Relaxed structures from a DFT study of gaseous CuO; name: copper monoxide

They can include metastable forms and fragments. An ion may have rearranged or come apart. Learned potentials proposed many of the starting structures.

The neutral form of CuO (1 Cu and 1 O atoms, doublet), relaxed in ωB97X-D3(BJ):
2
pbc="F F F"
Cu 0.872 0.068 0.13
O -0.872 -0.068 -0.13

The cation of CuO (1 Cu and 1 O atoms, charge +1, triplet), relaxed in ωB97X-D3(BJ):
2
pbc="F F F"
Cu 0.897 0.078 0.134
O -0.897 -0.078 -0.134

The anion of CuO (1 Cu and 1 O atoms, charge -1, singlet), relaxed in ωB97X-D3(BJ):
2
pbc="F F F"
Cu 0.833 0.08 0.11
O -0.833 -0.08 -0.11
